Relaxed crystal structures

Mg3AlMo4N8 (P63/mmc), relaxed in r2SCAN:
{"group": "P6_3/mmc", "cell": {"a": 5.811, "c": 10.431}, "sites": [["Al", "2a", 0, 0, 0], ["Mg", "6g", 0.5, 0, 0], ["Mo", "2d", "1/3", "2/3", 0.75], ["Mo", "6h", 0.167, 0.334, 0.25], ["N", "4f", "1/3", "2/3", 0.1272], ["N", "12k", 0.1603, 0.3206, 0.6221]]}
